Relaxed surfaces of Y5Si3H (P63/mcm)

Miller indices refer to the conventional cell with roughly a = 8.5 Å, c = 6.2 Å. A slab's termination, or an adsorbate's site, needn't be the most stable one. Unless it was free, the lattice is the bulk crystal's, which may come from another functional.

A (0001) slab (4 H, 12 Si and 20 Y atoms), relaxed in r2SCAN with the first 18 atoms held:
36
Lattice="8.4711 0 0 -4.2356 7.3362 0 0 0 26.261" pbc="T T F"
Y 2.125 0 10.782
Si 5.191 0 10.782
Y -1.063 1.841 10.782
Si 1.64 2.841 10.782
Si -2.596 4.496 10.782
Y 3.173 5.496 10.782
H 0 0 12.348
Y 4.236 2.445 12.348
Y 0 4.891 12.348
Si 3.28 0 13.913
Y 6.346 0 13.913
Y 1.063 1.841 13.913
Si -1.64 2.841 13.913
Si 2.596 4.496 13.913
Y -3.173 5.496 13.913
H 0 0 15.479
Y 4.236 2.445 15.479
Y 0 4.891 15.479
Si 3.155 0 7.842
Y 6.164 0 7.758
Y 1.153 1.998 7.758
Si -1.578 2.733 7.842
Si 2.658 4.604 7.842
Y -3.082 5.338 7.758
Y 4.236 2.445 9.097
Y 0 4.891 9.097
H 0 0 9.525
Y 2.053 0 16.948
Y -1.026 1.778 16.948
Y 3.209 5.559 16.948
Si 5.058 0 17.227
Si 1.706 2.956 17.227
Si -2.529 4.38 17.227
H 0 0 17.802
Y 4.236 2.445 18.648
Y 0 4.891 18.648

A (11-22) slab (10 H, 30 Si and 50 Y atoms), relaxed in r2SCAN:
90
Lattice="10.5352 0 0 0 14.6725 0 0 0 26.7545" pbc="T T F"
Si 7.384 0 7.918
Y 2.084 1.831 8.07
Y 8.836 2.487 8.107
Y 8.836 12.186 8.107
Y 2.084 12.842 8.07
Si 6.612 4.499 8.214
Y 3.651 4.882 8.156
Y 3.651 9.791 8.156
Si 6.612 10.173 8.214
Y 6.527 7.336 8.431
Y 0.965 7.336 8.527
Si 0.732 4.407 8.62
Si 0.732 10.266 8.62
H 3.658 0 8.718
H 9.136 7.336 8.846
Si 0.084 0 8.947
Y 5.54 1.865 9
Y 5.54 12.807 9
Si 3.775 7.336 9.826
Y 8.974 5.436 10.149
Y 8.974 9.236 10.149
Si 3.298 2.871 10.576
Si 3.298 11.801 10.576
Y 8.149 0 10.758
Y 0.229 2.391 10.862
Y 5.464 4.988 10.899
H 0.49 7.336 10.866
Y 5.464 9.684 10.899
Y 0.229 12.282 10.862
Y 3.015 0 10.975
H 5.604 0 11.009
Si 7.774 2.857 11.084
Si 7.774 11.815 11.084
Y 2.093 5.5 11.426
Y 2.093 9.172 11.426
Si 7.268 7.336 11.58
Si 0.527 0 12.717
Y 5.679 1.823 12.764
Y 5.679 12.85 12.764
Si 10.446 4.485 13.045
Si 10.446 10.187 13.045
Y 10.041 7.336 13.254
H 7.448 0 13.377
Y 2.18 2.535 13.377
Y 7.448 4.827 13.377
H 2.18 7.336 13.377
Y 7.448 9.846 13.377
Y 2.18 12.137 13.377
Y 4.854 7.336 13.5
Si 4.449 4.485 13.709
Si 4.449 10.187 13.709
Si 3.833 0 14.037
Y 9.216 1.823 13.99
Y 9.216 12.85 13.99
Si 7.627 7.336 15.174
Y 2.267 5.5 15.328
Y 2.267 9.172 15.328
H 9.291 0 15.745
Si 7.121 2.857 15.67
Si 7.121 11.815 15.67
Y 1.345 0 15.779
Y 4.131 2.391 15.893
Y 9.431 4.988 15.855
H 3.87 7.336 15.889
Y 9.431 9.684 15.855
Y 4.131 12.282 15.893
Y 6.746 0 15.996
Si 1.062 2.871 16.179
Si 1.062 11.801 16.179
Y 5.921 5.436 16.606
Y 5.921 9.236 16.606
Si 0.585 7.336 16.928
Si 4.276 0 17.808
Y 9.355 1.865 17.755
Y 9.355 12.807 17.755
H 5.759 7.336 17.909
H 0.701 0 18.036
Si 3.628 4.407 18.134
Si 3.628 10.266 18.134
Y 3.394 7.336 18.228
Y 8.368 7.336 18.324
Si 8.283 4.499 18.541
Si 8.283 10.173 18.541
Y 6.059 2.487 18.647
Y 0.709 4.882 18.599
Y 0.709 9.791 18.599
Y 6.059 12.186 18.647
Y 2.276 1.831 18.684
Y 2.276 12.842 18.684
Si 7.511 0 18.836

A (10-10) slab (4 H, 12 Si and 20 Y atoms), relaxed in r2SCAN with the first 14 atoms held:
36
Lattice="6.2634 0 0 0 8.4711 0 0 0 28.1319" pbc="T T F"
Y 4.698 3.173 11.305
Y 1.566 5.298 11.305
Si 4.698 0.956 13.146
Y 1.566 2.11 13.146
H 0 4.236 13.146
H 3.132 4.236 13.146
Y 4.698 6.361 13.146
Si 1.566 7.516 13.146
Y 4.698 3.173 14.986
Y 1.566 5.298 14.986
Y 0 0 15.591
Y 3.132 0 15.591
Si 1.566 2.596 15.986
Si 4.698 5.876 15.986
Y 1.566 1.142 7.766
Y 4.698 7.329 7.766
Y 0 4.236 8.295
Y 3.132 4.236 8.295
Si 4.698 1.603 8.525
Si 1.566 6.868 8.525
Si 1.566 2.609 10.326
Si 4.698 5.862 10.326
Y 0 0 10.687
Y 3.132 0 10.687
Si 4.698 1.645 17.621
Si 1.566 6.826 17.621
Y 0 4.236 18.011
Y 3.132 4.236 18.011
Y 1.566 1.018 18.781
Y 4.698 7.453 18.781
H 0 0 20.201
H 3.132 0 20.201
Si 1.566 3.336 20.292
Si 4.698 5.135 20.292
Y 4.698 2.242 20.46
Y 1.566 6.229 20.46

A (21-31) slab (10 H, 30 Si and 50 Y atoms), relaxed in r2SCAN with the first 27 atoms held:
90
Lattice="10.5352 0 0 4.0418 14.5721 0 0 0 27.6296" pbc="T T F"
Y 3.647 1.791 11.744
Y 7.129 0.945 11.951
Si 9.154 5.93 12.025
H 5.586 6.527 12.373
Si 2.017 7.124 12.721
Y 4.042 12.11 12.796
Y 7.524 11.263 13.002
Y 8.991 3.12 13.218
Si 1.474 2.676 13.417
Y 3.8 5.059 13.648
Y 4.808 8.707 13.643
H 7.448 8.703 13.641
Y 10.087 8.699 13.639
Y 11.095 12.347 13.634
Si 8.922 14.239 13.579
Si 5.973 3.167 13.703
Si 9.379 0.158 13.865
Y 5.904 14.286 14.063
Y 7.371 6.143 14.279
Y 10.853 5.296 14.486
Si 12.878 10.282 14.561
H 9.309 10.879 14.909
Y 3.724 1.889 15.331
Si 5.741 11.476 15.256
Y 7.206 1.043 15.538
Y 2.18 7.472 15.754
Si 5.198 7.028 15.952
Y 7.004 3.193 7.876
Si 9.176 12.989 7.916
Y 10.806 2.708 8.057
Y 5.61 8.571 8.086
Y 11.623 14.495 8.443
Si 8.557 8.605 8.512
Y 10.877 10.838 8.5
Y 2.919 0.189 8.567
Si 11.801 5.407 8.585
Y 3.587 3.77 8.711
Si 5.869 5.748 8.715
H 0.634 0.593 8.768
Si 2.762 9.229 8.847
Y 8.835 5.665 8.898
Y 3.96 11.9 9.132
Y 7.409 11.137 9.341
Si 5.41 1.558 9.583
H 1.978 2.376 9.947
Y 10.873 7.751 10.095
Si 8.824 2.799 10.188
Y 3.709 6.92 10.364
Si 12.377 12.933 10.804
Y 9.34 13.241 10.772
Si 5.065 9.804 10.929
Y 10.63 0.708 11.022
H 3.686 4.309 11.091
Y 6.381 4.333 11.142
Y 7.351 8.028 11.134
Si 6.315 13.39 11.126
Y 11.575 4.366 11.168
Si 9.633 10.291 11.281
Y 12.608 9.99 11.588
Y 13.855 13.041 16.112
Y 10.745 2.117 16.235
Si 8.584 4.038 16.171
Y 7.521 9.385 16.186
Y 8.505 13.088 16.15
H 11.193 13.098 16.209
Si 2.514 4.48 16.408
Y 5.554 4.139 16.519
Si 9.89 7.677 16.533
Y 11.156 10.554 16.924
Si 2.022 0.042 17.096
Y 4.03 9.631 17.164
H 8.91 0.499 17.352
Si 5.433 1.282 17.695
Y 7.41 6.325 17.948
Y 10.931 5.35 18.167
Si 11.865 8.144 18.359
Y 6.03 11.757 18.405
H 10.301 2.387 18.543
Si 8.998 11.719 18.593
Y 11.293 13.659 18.597
Y 7.922 2.679 18.725
Si 13.605 11.994 18.687
Y 3.199 2.986 18.803
Y 3.83 6.438 18.766
Si 6.274 8.832 18.821
Y 10.569 0.147 19.212
Y 9.16 8.926 19.285
Si 5.697 4.443 19.357
Y 7.861 14.256 19.433
H 2.188 4.907 19.488

A (10-12) slab (8 H, 24 Si and 40 Y atoms), relaxed in r2SCAN:
72
Lattice="8.4711 0 0 0 15.9534 0 0 0 26.821" pbc="T T F"
Si 1.466 3.218 8.237
Si 2.801 11.099 8.19
H 8.453 0.291 8.487
Y 7.398 2.205 8.548
Y 0.118 5.656 8.493
Y 5.404 10.321 8.541
Y 4.122 13.603 8.5
Si 5.076 0.546 9.143
Y 2.059 0.657 9.242
Si 7.564 8.531 9.164
Y 4.096 3.478 9.312
Y 2.05 8.672 9.318
Y 0.153 11.49 9.294
Y 7.409 14.923 9.907
Y 5.321 6.947 10.013
Si 2.59 6 10.241
Si 1.672 13.924 10.27
Si 6.752 4.421 10.571
Si 5.953 12.407 10.619
H 8.387 1.316 10.737
H 4.34 9.229 10.671
Y 1.031 3.53 11.232
Y 3.221 11.497 11.245
Y 8.453 6.868 11.518
Y 4.253 14.865 11.505
Si 3.275 1.824 11.922
Y 6.422 9.824 11.947
Y 6.289 1.85 11.956
Si 0.961 9.809 11.95
Y 4.252 4.652 12.406
Y 8.449 12.635 12.418
Y 1.055 0.165 12.704
Y 3.176 8.132 12.698
Si 5.886 7.2 13.089
Si 6.819 15.176 13.088
H 0 2.459 13.424
H 4.235 10.436 13.397
Si 1.651 5.695 13.732
Si 2.584 13.672 13.733
Y 7.412 4.763 14.123
Y 5.29 12.73 14.117
Y 4.213 0.26 14.403
Y 0.017 8.243 14.415
Y 2.186 3.071 14.874
Si 5.197 3.086 14.871
Y 2.054 11.045 14.865
Si 7.51 11.071 14.899
Y 4.218 6.027 15.303
Y 0.018 13.983 15.316
Y 7.456 1.398 15.576
Y 5.267 9.365 15.589
H 0.104 3.666 16.15
H 4.151 11.579 16.084
Si 1.717 0.488 16.202
Si 2.516 8.474 16.25
Si 6.825 6.895 16.58
Si 5.908 14.924 16.551
Y 1.085 5.948 16.808
Y 3.173 13.926 16.914
Y 4.389 1.404 17.527
Y 6.286 4.223 17.503
Y 8.332 9.417 17.509
Y 6.295 12.238 17.579
Si 3.328 4.364 17.657
Si 0.841 12.349 17.678
Y 1.168 2.573 18.28
Y 4.354 7.239 18.328
Y 3.162 10.689 18.273
H 4.217 12.604 18.334
Y 8.358 15.246 18.322
Si 7.037 1.796 18.631
Si 5.702 9.677 18.584

A (10-11) slab (12 H, 36 Si and 60 Y atoms), relaxed in r2SCAN with the first 42 atoms held:
108
Lattice="10.5352 0 0 3.7238 15.5127 0 0 0 29.5905" pbc="T T F"
Y 5.662 1.326 12.418
H 7.448 3.27 12.413
Y 9.233 5.215 12.409
Y 2.256 9.082 12.418
H 4.042 11.026 12.413
Y 5.827 12.971 12.409
Si 3.879 3.494 13.067
Si 11.009 11.251 13.067
Y 2.18 0.957 13.207
Y 9.309 8.714 13.207
Y 9.233 1.733 13.604
Si 7.06 6.682 13.604
Y 5.827 9.489 13.604
Si 3.654 14.438 13.604
Y 4.042 6.401 14.001
Y 11.171 14.157 14.001
Si 11.559 6.867 14.142
Si 8.153 14.623 14.142
Y 1.414 4.086 14.791
Y 6.67 4.089 14.799
H 9.309 4.088 14.795
Y 3.264 11.845 14.799
H 5.904 11.844 14.795
Y 8.544 11.843 14.791
Si 7.06 1.309 15.449
Si 3.654 9.065 15.449
Y 4.042 1.775 15.589
Y 11.171 9.531 15.589
Si 1.024 1.493 15.986
Y 9.386 6.442 15.986
Si 8.153 9.25 15.986
Y 5.98 14.199 15.986
Y 5.904 7.218 16.383
Y 13.033 14.974 16.383
Si 4.204 4.681 16.523
Si 11.334 12.437 16.523
Y 9.386 2.961 17.181
H 11.171 4.905 17.177
Y 2.421 6.85 17.173
Y 5.98 10.717 17.181
H 7.766 12.662 17.177
Y 9.551 14.606 17.173
Y 9.124 7.491 7.917
Y 5.79 15.334 7.932
H 3.766 1.276 8.11
Si 10.543 1.633 8.385
Y 5.534 6.838 8.381
Si 7.151 9.389 8.402
Y 12.644 14.595 8.381
Y 5.505 0.119 8.99
Y 10.816 4.542 9.03
Si 3.218 5.175 8.978
Y 2.172 7.851 8.977
Y 7.39 12.323 9.05
Si 10.327 12.936 8.959
Si 7.886 5.313 9.406
Si 4.483 13.093 9.382
Y 3.018 2.445 9.958
Y 8.228 2.429 10.03
Y 4.83 10.192 10.038
Y 10.091 10.228 9.987
H 5.66 2.34 10.285
H 12.847 10.114 10.303
Si 10.409 7.419 10.679
Si 6.989 15.128 10.704
Y 0.214 0.114 10.893
Y 7.343 7.864 10.905
Si 11.492 15.287 11.146
Y 5.623 4.743 11.155
Si 4.37 7.536 11.158
Y 12.762 12.492 11.152
Y 2.078 5.537 11.642
Si 10.989 3.021 11.684
Si 7.579 10.779 11.692
Y 9.217 13.283 11.65
Y 5.996 2.648 17.94
Si 7.634 5.152 17.898
Y 2.6 10.395 17.949
Si 4.224 12.911 17.907
Si 3.721 0.645 18.445
Y 2.451 3.44 18.438
Si 10.843 8.395 18.433
Y 9.59 11.188 18.435
Y 0.74 0.305 18.697
Y 7.87 8.068 18.686
Si 8.224 0.804 18.887
Si 4.805 8.513 18.911
H 2.366 5.818 19.287
H 9.554 13.592 19.306
Y 5.122 5.703 19.603
Y 10.383 5.739 19.553
Y 6.985 13.503 19.561
Y 12.195 13.486 19.632
Si 10.73 2.839 20.209
Si 7.327 10.618 20.185
Y 7.823 3.609 20.541
Y 5.985 0.3 20.6
Si 4.886 2.995 20.631
Y 2.506 8.081 20.613
Si 11.995 10.757 20.612
Y 4.397 11.39 20.561
Y 2.569 1.336 21.21
Si 8.062 6.542 21.189
Y 9.679 9.094 21.209
Si 4.67 14.299 21.206
H 11.447 14.655 21.48
Y 9.423 0.598 21.659
Y 6.089 8.441 21.673

A (21-32) slab (10 H, 30 Si and 50 Y atoms), relaxed in r2SCAN with the first 33 atoms held:
90
Lattice="10.5352 0 0 3.0877 17.7971 0 0 0 25.6728" pbc="T T F"
Y 10.217 6.292 10.935
Y 11.761 15.19 10.935
Si 4.244 15.677 10.946
Si 9.061 0.348 11.617
Y 1.544 0.834 11.627
Y 3.088 9.733 11.627
Si 1.381 3.885 11.75
Y 3.164 6.148 11.795
Y 6.57 10.587 11.802
Si 4.562 0.669 12.085
H 4.95 4.276 12.319
Y 3.854 13.172 12.316
H 6.493 13.174 12.319
Y 9.133 13.177 12.323
Si 5.337 7.882 12.553
Y 6.735 2.403 12.844
Y 6.417 15.762 12.836
Si 8.518 4.667 12.889
Y 8.355 7.717 13.011
Si 11.373 8.203 13.022
Y 9.899 16.615 13.011
Y 10.217 2.259 13.703
Si 8.743 10.672 13.693
Y 11.761 11.158 13.703
Si 11.599 14.208 13.826
Y 3.164 3.113 13.878
Y 13.381 16.472 13.871
Si 4.244 10.993 14.161
H 3.088 5.701 14.395
Y 5.728 5.703 14.399
Y 10.983 5.698 14.392
H 4.632 14.599 14.395
Si 1.932 0.408 14.629
Y 9.79 7.759 7.95
Si 11.595 15.581 8.128
Y 1.902 10.503 8.398
Y 7.554 10.709 8.448
Si 9.303 5.109 8.511
H 8.681 1.25 8.691
Y 1.665 4.75 8.716
H 9.951 10.794 8.695
Y 10.027 13.254 8.692
Y 3.195 13.748 8.745
Y 13.447 17.535 8.764
Si 1.877 1.728 8.88
Si 4.414 5.44 9.161
Y 4.935 8.189 9.392
Si 1.795 7.902 9.491
Y 6.539 17.126 9.463
Y 6.998 0.106 9.614
Si 4.738 11.246 9.552
Y 6.548 13.593 9.909
Y 9.41 2.827 10.144
Si 7.899 8.331 10.082
Y 4.198 2.885 10.289
H 8.093 11.812 10.438
H 6.77 2.924 10.509
Y 6.88 5.438 10.492
Si 8.726 15.369 10.552
Si 11.924 12.208 10.778
Y 10.073 9.974 10.864
Y 3.045 8.329 14.849
Y 6.356 12.827 14.804
Si 8.201 15.062 15.014
Y 4.94 0.347 15.059
Si 7.97 0.734 15.135
Y 6.61 9.243 15.341
Y 8.384 3.77 15.831
Si 8.22 6.734 15.818
Y 10.261 8.74 15.911
Y 9.711 12.466 15.932
Si 5.249 3.328 16.007
H 1.439 7.029 15.98
Y 2.859 13.406 15.966
Si 0.893 3.429 16.174
H 2.946 15.974 16.211
Y 5.43 16.012 16.447
Y 10.611 16.018 16.489
Si 12.061 10.818 16.572
Y 2.995 5.342 16.764
Y 10.276 0.736 16.878
Si 4.758 7.564 16.934
Y 3.01 1.74 17.269
Y 4.29 10.533 17.329
Si 7.104 11.597 17.263
Si 5.305 13.244 17.527
Y 6.459 5.569 17.793
Si 7.873 17.216 17.832
Y 6.665 1.507 17.878
Y 7.886 14.336 18.013

A (10-11) slab (6 H, 18 Si and 30 Y atoms), relaxed in r2SCAN with the first 21 atoms held:
54
Lattice="8.4711 0 0 4.2356 9.6463 0 0 0 29.5862" pbc="T T F"
Y 7.408 3.684 12.413
H 8.471 6.1 12.409
Y 9.534 8.517 12.405
Si 1.64 2.923 13.063
Y 8.471 0.347 13.203
Si 3.28 7.117 13.6
Y 6.346 7.117 13.6
Y 4.236 4.241 13.997
Si 5.876 1.665 14.137
Y 3.173 0.904 14.787
Y 9.534 5.717 14.795
H 8.471 8.134 14.791
Si 6.831 4.957 15.445
Y 8.471 2.381 15.585
Si 5.191 9.151 15.982
Y 10.596 9.151 15.982
Y 4.236 6.274 16.379
Si 2.596 3.698 16.519
H 4.236 0.521 17.173
Y 5.298 2.938 17.169
Y 7.408 7.751 17.177
Y 11.671 9.335 7.909
Y 4.042 5.784 8.376
Si 5.729 8.301 8.406
Y 4.07 0.048 9.023
Si 3.44 2.995 8.968
Y 6.321 3.115 8.977
Si 10.174 7.327 9.394
Y 1.069 1.669 9.99
Y 7.392 6.487 10.041
H 8.323 4.15 10.298
Si 6.841 0.833 10.675
Y 4.246 7.849 10.902
Y 10.547 5.021 11.144
Si 5.142 4.997 11.154
Y 4.235 2.095 11.637
Si 6.825 9.237 11.68
Y 8.486 4.521 17.936
Si 10.125 7.023 17.894
Y 2.158 1.591 18.43
Si 7.564 1.631 18.439
Y 4.216 8.41 18.694
Si 5.899 5.819 18.883
H 4.362 2.53 19.302
Y 5.322 0.141 19.561
Y 3.204 4.91 19.638
Si 6.764 8.935 20.201
Y 8.649 6.579 20.533
Y 6.342 3.567 20.596
Si 9.243 3.647 20.623
Y 8.666 0.857 21.204
Si 11.22 8.001 21.208
H 4.586 4.696 21.483
Y 5.234 6.836 21.653

A (11-20) slab (6 H, 18 Si and 30 Y atoms), relaxed in r2SCAN with the first 21 atoms held:
54
Lattice="6.2634 0 0 0 14.6725 0 0 0 27.8997" pbc="T T F"
Si 1.566 7.336 11.779
Y 4.698 1.841 11.886
Y 4.698 12.832 11.886
Si 1.566 2.841 12.463
Si 1.566 11.832 12.463
Y 1.566 0 12.948
Y 4.698 7.336 12.933
Si 4.698 4.496 13.419
Si 4.698 10.177 13.419
Y 1.566 5.496 13.996
Y 1.566 9.177 13.996
Si 4.698 0 14.103
Y 0 2.445 15.058
Y 3.132 2.445 15.058
H 0 7.336 15.058
H 3.132 7.336 15.058
Y 0 12.227 15.058
Y 3.132 12.227 15.058
Si 1.566 0 16.014
Y 4.698 5.496 16.121
Y 4.698 9.177 16.121
Y 4.698 5.103 7.736
Y 4.698 9.569 7.736
Si 1.566 4.611 8.293
Si 1.566 10.061 8.293
Y 1.566 7.336 8.71
Y 4.698 0 8.911
Si 4.698 2.816 9.294
Si 4.698 11.857 9.294
Y 1.566 2.012 9.524
Y 1.566 12.661 9.524
Si 4.698 7.336 9.641
Y 0 4.932 10.841
Y 3.132 4.932 10.841
Y 0 9.741 10.841
Y 3.132 9.741 10.841
H 3.403 0 10.879
H 5.993 0 10.879
Si 1.566 4.479 16.695
Si 1.566 10.194 16.695
Y 1.566 7.336 17.069
Y 4.698 0 17.433
Si 4.698 2.892 17.691
Si 4.698 11.781 17.691
Y 1.566 1.763 18.295
Si 4.698 7.336 18.251
Y 1.566 12.909 18.295
H 0.255 0 18.889
H 2.877 0 18.889
Y 0.025 5.047 19.196
Y 3.107 5.047 19.196
Y 0.025 9.626 19.196
Y 3.107 9.626 19.196
Si 1.566 7.336 20.027

A (21-32) slab (10 H, 30 Si and 50 Y atoms), relaxed in r2SCAN with the first 36 atoms held:
90
Lattice="10.5352 0 0 3.0877 17.7971 0 0 0 26.1485" pbc="T T F"
Si 1.932 7.821 11.334
Y 4.95 8.308 11.344
Y 6.493 17.206 11.344
Y 6.888 0.263 11.519
Si 4.787 11.358 11.467
Y 6.57 13.621 11.512
Si 7.968 8.143 11.802
Y 4.172 2.848 12.033
H 6.811 2.85 12.036
Y 9.451 2.853 12.04
H 8.355 11.749 12.036
Si 8.743 15.355 12.27
Y 6.735 5.438 12.553
Y 10.141 9.876 12.561
Si 11.924 12.14 12.606
Y 10.217 6.292 12.728
Y 11.761 15.19 12.728
Si 4.244 15.677 12.739
Si 9.061 0.348 13.41
Y 1.544 0.834 13.42
Y 3.088 9.733 13.42
Si 1.381 3.885 13.543
Y 3.164 6.148 13.588
Y 6.57 10.587 13.595
Si 4.562 0.669 13.878
H 4.95 4.276 14.112
Y 3.854 13.172 14.109
H 6.493 13.174 14.112
Y 9.133 13.177 14.116
Si 5.337 7.882 14.346
Y 6.735 2.403 14.637
Y 6.417 15.762 14.629
Si 8.518 4.667 14.682
Y 8.355 7.717 14.804
Si 11.373 8.203 14.815
Y 9.899 16.615 14.804
Si 1.369 5.219 7.871
Y 2.324 0.084 8.184
H 0.127 0.557 8.282
Y 3.51 3.39 8.425
H 1.568 8.786 8.411
Y 10.464 2.83 8.527
Y 3.23 7.221 8.474
Y 5.173 12.181 8.476
Si 5.249 9.237 8.585
Si 7.831 12.968 8.877
Y 8.527 15.745 9.125
Y 6.932 6.838 9.171
Si 5.492 15.251 9.249
Y 10.419 7.554 9.316
Si 4.975 1.009 9.378
Y 6.835 3.268 9.69
Y 2.314 10.329 9.929
Si 11.342 15.57 9.895
Y 7.635 10.354 9.979
H 8.586 1.631 10.248
Si 9.083 5.016 10.206
H 10.172 10.473 10.252
Y 13.396 17.472 10.408
Si 1.748 1.87 10.547
Si 4.71 5.303 10.458
Y 10.109 12.93 10.492
Y 3.155 13.897 10.503
Y 1.688 4.894 10.701
Y 11.604 11.169 15.426
Y 10.144 2.138 15.625
Y 3.207 3.094 15.645
Si 11.614 14.175 15.645
Si 8.591 10.737 15.689
Y 2.983 16.382 15.678
H 3.195 5.476 15.835
H 4.802 14.405 15.833
Si 4.24 11.011 15.93
Y 5.655 5.659 16.169
Y 10.96 5.654 16.18
Si 1.949 0.46 16.262
Y 6.466 12.781 16.449
Si 8.323 15.022 16.774
Si 7.815 0.769 16.885
Y 2.91 8.555 16.878
Y 6.355 9.182 16.947
Y 4.772 0.281 17.018
Si 5.472 3.054 17.28
Si 8.062 6.771 17.558
Y 9.967 8.871 17.64
Y 8.122 3.825 17.683
Y 9.824 12.653 17.722
Y 2.857 13.048 17.688
Y 10.88 15.969 17.996
Si 11.924 10.74 18.28

A (20-21) slab (8 H, 24 Si and 40 Y atoms), relaxed in r2SCAN with the first 23 atoms held:
72
Lattice="8.4711 0 0 4.2356 14.517 0 0 0 27.8838" pbc="T T F"
Y 8.471 0.231 11.87
Si 2.596 1.782 12.321
H 8.471 10.81 12.398
Si 1.64 5.321 12.475
Y 4.236 6.871 12.925
Y 5.298 1.276 13.184
Y 9.534 8.528 13.195
Si 5.191 12.161 13.189
Y 10.596 12.161 13.189
Y 8.471 2.933 13.453
Si 5.876 4.484 13.903
H 8.471 13.512 13.981
Si 6.831 8.023 14.058
Y 4.236 9.574 14.508
Y 2.11 0.346 14.772
Si 7.516 0.346 14.772
Y 3.173 3.979 14.766
Y 7.408 11.231 14.777
Y 8.471 5.636 15.036
Si 2.596 7.186 15.486
H 4.236 1.697 15.563
Si 10.111 10.725 15.64
Y 4.236 12.276 16.091
H 7.973 2.814 8.032
Y 7.988 12.94 8.134
Si 10.748 12.226 8.274
Y 7.441 0.527 8.465
Y 6.258 4.26 8.61
Si 3.431 4 8.682
Y 7.581 7.868 8.748
Y 4.131 9.168 8.775
Si 6.702 10.577 9.073
H 8.382 5.667 9.446
Si 5.842 14.509 9.396
Y 4.201 1.393 9.751
Y 1.019 3.076 9.832
Y 2.296 6.498 9.879
Si 5.244 6.76 10.044
Y 9.492 10.374 10.097
Y 4.391 12.027 10.195
Si 10.111 13.359 10.448
Si 6.798 2.587 10.901
H 8.291 8.252 10.926
Y 4.221 4.106 11.43
Y 7.431 5.866 11.627
Si 3.312 9.472 11.619
Y 7.405 13.153 11.614
Y 6.332 9.459 11.664
Si 0.921 3.038 16.338
Y 6.378 3.054 16.3
Y 5.271 6.625 16.335
Y 9.519 13.847 16.338
Y 8.461 8.407 16.531
H 4.405 4.23 17.028
Si 5.887 9.873 17.154
Si 6.82 13.686 17.522
Y 8.297 0.492 17.732
Y 3.23 2.159 17.829
Si 7.46 5.693 17.888
Y 3.155 9.461 17.993
Y 1.953 6 18.067
Y 8.448 11.091 18.29
H 4.267 6.647 18.441
Si 11.072 12.514 18.572
Si 6.01 1.934 18.891
Y 8.612 3.307 19.208
Y 5.112 4.633 19.237
Si 9.36 8.486 19.279
Y 6.624 8.109 19.414
Y 5.27 12.181 19.546
Si 1.921 0.415 19.688
Y 8.908 14.116 19.818
